Relaxed structures: Pnma GdGaO3(100) on F-43m CdSe(110)

2 cells of GdGaO3(100) on 3 of CdSe(110), with [010] along [1-1-2]; the film is strained by +0.1% and −1.2% in the plane and +0.8% along its normal. The learned potential PET-MAD placed the film on the substrate, for up to three pairs of terminations. DFT then relaxed up to 6 Å on each side of the interface, with the rest of the substrate held and the rest of the film rigid, and the same atoms of each slab alone.

The interface (33 Cd, 28 Ga, 28 Gd, 84 O and 33 Se atoms), relaxed in r2SCAN+rVV10:
206
Lattice="4.3211 6.1109 0 -8.6421 6.1109 0 0 0 56" pbc="T T F"
Se -2.155 1.693 6.846
Se -6.476 7.804 6.846
Se -2.155 7.804 6.846
Cd 0.005 0.479 7.578
Cd -4.316 6.59 7.578
Cd 0.005 6.59 7.578
Cd -2.156 3.071 9.07
Cd 2.165 3.071 9.07
Cd -2.156 9.182 9.07
Se -4.318 4.598 9.24
Se 0.003 4.598 9.24
Se -4.318 10.708 9.24
Se -2.156 1.574 11.308
Se -6.477 7.685 11.308
Se -2.156 7.685 11.308
Cd 0.005 0.041 11.397
Cd -4.316 6.152 11.397
Cd 0.005 6.152 11.397
Cd -2.16 3.055 13.502
Cd 2.16 3.055 13.502
Se -4.321 4.583 13.502
Se 0 4.583 13.502
Cd -2.16 9.166 13.502
Se -4.321 10.694 13.502
Cd 0 0 15.663
Se -2.161 1.528 15.663
Cd -4.321 6.111 15.663
Cd 0 6.111 15.663
Se -6.482 7.639 15.663
Se -2.161 7.639 15.663
Cd -2.16 3.055 17.823
Cd 2.16 3.055 17.823
Se -4.321 4.583 17.823
Se 0 4.583 17.823
Cd -2.16 9.166 17.823
Se -4.321 10.694 17.823
Cd 0 0 19.984
Se -2.16 1.528 19.984
Cd -4.321 6.111 19.984
Cd 0 6.111 19.984
Se -6.482 7.639 19.984
Se -2.161 7.639 19.984
Cd -2.16 3.055 22.144
Cd 2.16 3.055 22.144
Se -4.321 4.583 22.144
Se 0 4.583 22.144
Cd -2.16 9.166 22.144
Se -4.321 10.694 22.144
Cd -0.026 0.062 24.238
Cd -4.358 6.181 24.214
Se -2.115 7.57 24.233
Se -2.172 1.555 24.326
Se -6.523 7.688 24.34
Cd 0.053 5.998 24.424
Se -4.156 4.369 26.181
Cd -2.214 9.314 26.201
Se -4.511 10.604 26.268
Cd -1.861 3.013 26.517
Cd 1.965 3.027 26.634
Se 0.025 4.833 26.825
Cd -3.996 6.406 27.676
Se -6.423 7.094 28.271
Se -2.483 8.222 28.541
Cd -4.415 11.912 28.489
Se -1.927 1.607 28.77
Cd -0.217 7.021 28.835
O -1.381 5.856 30.634
O -3.961 11.677 30.645
O 0.329 8.632 30.725
O -5.855 9.033 30.785
Gd -1.965 3.607 31.134
Gd -6.347 6.88 31.178
O 1.895 5.544 31.422
O -3.716 4.978 31.642
O -2.346 8.501 31.596
O 0.447 1.955 31.655
Ga 3.449 6.586 31.688
Ga -2.808 6.686 31.679
Ga -0.838 9.643 31.749
Ga 1.442 3.741 31.755
Gd -4.118 9.774 31.914
Gd 0.177 6.776 32.042
O -6.229 4.909 32.615
O -1.966 1.848 32.687
O -0.223 4.26 32.691
O -4.532 7.308 32.66
O 4.093 5.835 33.346
O 2.31 3.365 33.426
O -1.944 6.405 33.38
O -0.217 8.922 33.423
Gd 0.119 2.209 34.005
Gd -4.184 5.277 33.988
O -3.677 9.486 34.213
O 0.666 6.412 34.267
Ga -3.013 2.143 34.436
Ga -7.333 5.189 34.388
Ga -0.844 5.182 34.425
Ga -5.173 8.245 34.389
O -6.689 7.016 34.53
O -2.361 3.975 34.565
Gd 2.469 5.144 34.826
Gd -1.886 8.211 34.803
O -1.482 1.538 35.523
O 0.217 3.95 35.533
O -5.81 4.598 35.503
O -4.099 7.019 35.511
O -1.49 6.121 36.098
O 0.226 8.528 36.093
O -5.812 9.177 36.098
O -4.095 11.584 36.093
Gd -1.872 3.622 36.833
Gd -6.193 6.677 36.833
O 1.915 5.539 37.026
O -2.406 8.594 37.026
Ga -0.869 0.621 37.204
Ga -5.19 3.677 37.204
Ga 1.292 3.677 37.204
Ga -3.029 6.732 37.204
O 0.667 1.815 37.381
O -3.654 4.871 37.381
Gd 0.135 6.788 37.572
Gd -4.186 9.844 37.572
O -1.966 1.884 38.312
O -0.247 4.288 38.309
O -6.287 4.939 38.312
O -4.568 7.343 38.309
O 2.357 3.411 38.879
O 4.072 5.814 38.884
O -1.964 6.467 38.879
O -0.249 8.87 38.884
Gd 0.133 2.206 39.621
Gd -4.188 5.262 39.621
O 0.666 6.399 39.812
O -3.655 9.455 39.812
Ga -3.03 2.151 39.987
Ga -7.351 5.206 39.987
Ga -0.87 5.205 39.988
Ga -5.191 8.261 39.988
O -2.407 4.013 40.167
O -6.728 7.068 40.167
Gd 2.448 5.15 40.359
Gd -1.873 8.205 40.359
O -1.492 1.54 41.095
O 0.227 3.944 41.099
O -5.813 4.596 41.095
O -4.094 7 41.099
O -1.49 6.121 41.67
O 0.226 8.528 41.665
O -5.812 9.177 41.67
O -4.095 11.584 41.665
Gd -1.872 3.622 42.405
Gd -6.193 6.677 42.405
O 1.915 5.539 42.598
O -2.406 8.594 42.598
Ga -0.869 0.621 42.776
Ga -5.19 3.677 42.776
Ga 1.292 3.677 42.776
Ga -3.029 6.732 42.776
O 0.667 1.815 42.953
O -3.654 4.871 42.953
Gd 0.135 6.788 43.144
Gd -4.186 9.844 43.144
O -1.966 1.884 43.884
O -0.247 4.288 43.881
O -6.287 4.939 43.884
O -4.568 7.343 43.881
O 2.384 3.404 44.429
O 4.067 5.792 44.431
O -1.938 6.46 44.429
O -0.254 8.847 44.431
Gd 0.135 2.201 45.142
Gd -4.186 5.257 45.142
O 0.646 6.426 45.436
O -3.675 9.481 45.436
Ga -3.037 2.183 45.565
Ga -7.358 5.238 45.565
Ga -0.9 5.2 45.566
Ga -5.221 8.256 45.566
O -2.426 4.016 45.777
O -6.747 7.071 45.777
Gd 2.478 5.128 45.938
Gd -1.843 8.184 45.938
O -1.479 1.524 46.542
O 0.235 3.948 46.545
O -5.8 4.579 46.542
O -4.086 7.004 46.545
O -1.536 6.148 47.242
O 0.178 8.575 47.241
O -5.857 9.204 47.242
O -4.143 11.63 47.241
Gd -1.933 3.669 48.08
Gd -6.254 6.725 48.08
Ga -0.91 0.81 48.221
Ga 1.103 3.653 48.224
Ga -5.231 3.865 48.221
O 2.104 5.394 48.239
Ga -3.218 6.709 48.224
O -2.217 8.449 48.239
O 0.654 1.837 48.6
O -3.667 4.892 48.6
Gd 0.318 6.658 48.564
Gd -4.002 9.714 48.564
O -2.223 1.764 49.185
O -0.234 4.574 49.188
O -6.544 4.82 49.185
O -4.555 7.629 49.188

The strained slab of Pnma GdGaO3(100) alone (28 Ga, 28 Gd and 84 O atoms), relaxed in r2SCAN+rVV10:
140
Lattice="4.3211 6.1109 0 -8.6421 6.1109 0 0 0 32" pbc="T T F"
O -1.508 5.828 6.759
O 0.484 8.646 6.758
O -5.829 8.884 6.759
O -3.837 11.701 6.758
Gd -2.025 3.724 7.373
O 1.962 5.488 7.385
Gd -6.346 6.779 7.373
O -2.359 8.543 7.385
O 0.463 1.965 7.679
Ga 1.484 3.679 7.732
O -3.858 5.02 7.679
Ga 3.508 6.541 7.732
Ga -2.837 6.735 7.732
Ga -0.813 9.596 7.732
Gd 0.201 6.733 7.894
Gd -4.12 9.788 7.894
O -1.907 1.792 8.729
O -0.165 4.256 8.729
O -6.228 4.847 8.729
O -4.486 7.312 8.729
O 2.355 3.354 9.41
O 4.106 5.828 9.409
O -1.966 6.409 9.41
O -0.215 8.883 9.409
Gd 0.129 2.202 10.034
Gd -4.193 5.258 10.034
O 0.672 6.399 10.221
O -3.649 9.454 10.221
Ga -0.822 5.191 10.419
Ga -5.143 8.247 10.419
Ga 1.314 8.21 10.419
Ga -3.007 11.265 10.419
O -2.34 3.946 10.509
O -6.661 7.002 10.51
Gd 2.46 5.136 10.827
Gd -1.861 8.192 10.827
O -1.482 1.53 11.548
O -5.803 4.585 11.548
O 0.224 3.948 11.55
O -4.097 7.004 11.55
O -1.479 6.106 12.109
O 0.237 8.513 12.104
O -5.801 9.162 12.109
O -4.084 11.569 12.104
Gd -1.861 3.607 12.844
Gd -6.182 6.662 12.844
O 1.927 5.524 13.038
O -2.394 8.579 13.038
Ga -0.858 0.606 13.215
Ga -5.179 3.661 13.215
Ga 1.303 3.662 13.216
Ga -3.018 6.717 13.216
O 0.678 1.8 13.393
O -3.643 4.856 13.393
Gd 0.146 6.773 13.584
Gd -4.175 9.829 13.584
O -1.955 1.869 14.323
O -0.236 4.273 14.32
O -6.276 4.924 14.323
O -4.557 7.328 14.32
O 2.368 3.396 14.891
O 4.083 5.799 14.895
O -1.953 6.452 14.891
O -0.238 8.855 14.895
Gd 0.144 2.191 15.632
Gd -4.177 5.247 15.632
O 0.678 6.384 15.823
O -3.643 9.44 15.823
Ga -3.019 2.136 15.999
Ga -7.34 5.191 15.999
Ga -0.859 5.19 15.999
Ga -5.18 8.246 15.999
O -2.396 3.998 16.178
O -6.717 7.053 16.178
Gd 2.459 5.135 16.371
Gd -1.862 8.19 16.371
O -1.481 1.525 17.107
O 0.238 3.929 17.11
O -5.802 4.58 17.107
O -4.083 6.985 17.11
O -1.479 6.106 17.681
O 0.237 8.513 17.676
O -5.801 9.162 17.681
O -4.084 11.569 17.676
Gd -1.861 3.607 18.416
Gd -6.182 6.662 18.416
O 1.927 5.524 18.61
O -2.394 8.579 18.61
Ga -0.858 0.606 18.787
Ga -5.179 3.661 18.787
Ga 1.303 3.662 18.788
Ga -3.018 6.717 18.788
O 0.678 1.8 18.965
O -3.643 4.856 18.965
Gd 0.146 6.773 19.156
Gd -4.175 9.829 19.156
O -1.955 1.869 19.895
O -0.236 4.273 19.892
O -6.276 4.924 19.895
O -4.557 7.328 19.892
O 2.395 3.389 20.441
O 4.078 5.777 20.443
O -1.926 6.445 20.441
O -0.243 8.832 20.443
Gd 0.146 2.186 21.154
Gd -4.175 5.242 21.154
O 0.657 6.41 21.447
O -3.664 9.466 21.447
Ga -3.026 2.168 21.577
Ga -7.347 5.223 21.577
Ga -0.889 5.185 21.577
Ga -5.21 8.241 21.577
O -2.414 4 21.788
O -6.736 7.056 21.788
Gd 2.489 5.113 21.949
Gd -1.832 8.169 21.949
O -1.468 1.509 22.553
O 0.246 3.933 22.556
O -5.789 4.564 22.553
O -4.075 6.989 22.556
O -1.525 6.133 23.253
O 0.189 8.56 23.252
O -5.846 9.188 23.253
O -4.132 11.615 23.252
Gd -1.922 3.654 24.091
Gd -6.243 6.71 24.091
Ga -0.899 0.795 24.233
Ga 1.114 3.638 24.235
Ga -5.22 3.85 24.233
Ga -3.207 6.694 24.235
O 2.115 5.379 24.251
O -2.206 8.434 24.251
O 0.666 1.821 24.611
O -3.655 4.877 24.611
Gd 0.33 6.643 24.575
Gd -3.991 9.699 24.575
O -2.211 1.749 25.197
O -0.223 4.559 25.199
O -6.532 4.805 25.197
O -4.544 7.614 25.199
